Relaxed structures: Fm-3m NdSe(100) on Fm-3m HoS(100)

4 cells of NdSe(100) on 5 of HoS(100), with [01-1] along [01-3]; the film is strained by +2.4% and +2.4% in the plane and −0.4% along its normal. The learned potential PET-MAD placed the film on the substrate, for up to three pairs of terminations. DFT then relaxed up to 6 Å on each side of the interface, with the rest of the substrate held and the rest of the film rigid, and the same atoms of each slab alone.

The interface (25 Ho, 16 Nd, 25 S and 16 Se atoms), relaxed in r2SCAN+rVV10:
82
Lattice="3.8588 7.7177 0 -7.7177 3.8588 0 0 0 38.4" pbc="T T F"
S -1.93 1.932 7.442
S -5.789 5.791 7.442
S -1.93 5.791 7.442
S 1.929 5.791 7.442
S -1.93 9.649 7.442
Ho 0 0.002 7.757
Ho -3.859 3.86 7.757
Ho 0 3.86 7.757
Ho -3.859 7.719 7.757
Ho 0 7.719 7.757
Ho -1.929 1.929 10.319
Ho -5.788 5.788 10.319
Ho -1.929 5.788 10.319
Ho 1.929 5.788 10.319
Ho -1.929 9.647 10.319
S -0.001 0.001 10.391
S -3.86 3.86 10.391
S -0.001 3.86 10.391
S -3.86 7.719 10.391
S -0.001 7.719 10.391
Ho 0 0 13.108
S -1.929 1.929 13.108
Ho -3.859 3.859 13.108
Ho 0 3.859 13.108
S -5.788 5.788 13.108
S -1.929 5.788 13.108
S 1.929 5.788 13.108
Ho -3.859 7.718 13.108
Ho 0 7.718 13.108
S -1.929 9.647 13.108
S -7.702 3.867 15.821
S -3.832 7.719 15.768
S 0.026 7.729 15.832
Ho -1.909 1.935 15.938
S -3.823 3.87 15.864
S 0.027 3.851 15.853
Ho -5.755 5.779 15.879
Ho -1.878 5.795 15.893
Ho 1.941 5.781 15.854
Ho -1.905 9.677 15.863
Ho -3.754 7.733 18.359
Ho 3.802 7.692 18.494
Ho 0 7.789 18.522
Ho 0.079 3.774 18.579
Ho -3.749 3.924 18.611
S 1.94 5.741 18.555
S -5.706 5.76 18.609
S -1.915 9.738 18.586
S -1.914 1.931 18.729
S -1.803 5.817 18.659
Se 0.634 2.9 21.592
Se -3.252 4.734 21.595
Se -1.247 8.585 21.642
Nd -2.199 1.858 21.678
Se 2.631 6.722 21.654
Nd -6.064 3.762 21.823
Nd -0.349 5.756 21.794
Nd -4.233 7.67 21.918
Se -2.182 1.891 24.622
Nd 0.717 2.874 24.635
Nd -3.17 4.779 24.634
Nd 2.66 6.715 24.643
Nd -1.213 8.618 24.635
Se -6.047 3.817 24.675
Se -0.249 5.742 24.665
Se -4.095 7.679 24.718
Nd -2.163 1.892 27.609
Se 0.731 2.855 27.576
Nd -6.022 3.822 27.609
Se -3.128 4.784 27.576
Nd -0.234 5.751 27.609
Se 2.66 6.714 27.576
Nd -4.093 7.68 27.609
Se -1.199 8.643 27.576
Nd 0.729 2.856 30.472
Nd -3.13 4.786 30.472
Nd 2.658 6.715 30.472
Nd -1.201 8.645 30.472
Se -2.163 1.892 30.76
Se -6.022 3.821 30.76
Se -0.234 5.75 30.76
Se -4.093 7.68 30.76

The strained slab of Fm-3m NdSe(100) alone (16 Nd and 16 Se atoms), relaxed in r2SCAN+rVV10:
32
Lattice="3.8588 7.7177 0 -7.7177 3.8588 0 0 0 22.4" pbc="T T F"
Se 0.771 2.859 6.642
Se -3.088 4.789 6.642
Se 2.7 6.718 6.642
Se -1.159 8.648 6.642
Nd -2.123 1.895 7.016
Nd -5.982 3.824 7.016
Nd -0.194 5.753 7.016
Nd -4.053 7.683 7.016
Nd 0.771 2.859 9.709
Nd -3.087 4.788 9.709
Nd 2.701 6.717 9.709
Nd -1.158 8.647 9.709
Se -2.123 1.894 9.819
Se -5.981 3.823 9.819
Se -0.193 5.753 9.819
Se -4.052 7.682 9.819
Nd -2.122 1.894 12.726
Se 0.772 2.857 12.694
Nd -5.981 3.823 12.726
Se -3.087 4.786 12.694
Nd -0.193 5.752 12.726
Se 2.701 6.715 12.694
Nd -4.052 7.682 12.726
Se -1.158 8.645 12.694
Nd 0.77 2.858 15.589
Nd -3.089 4.787 15.589
Nd 2.699 6.717 15.589
Nd -1.16 8.646 15.589
Se -2.122 1.893 15.877
Se -5.981 3.822 15.877
Se -0.193 5.752 15.877
Se -4.052 7.681 15.877
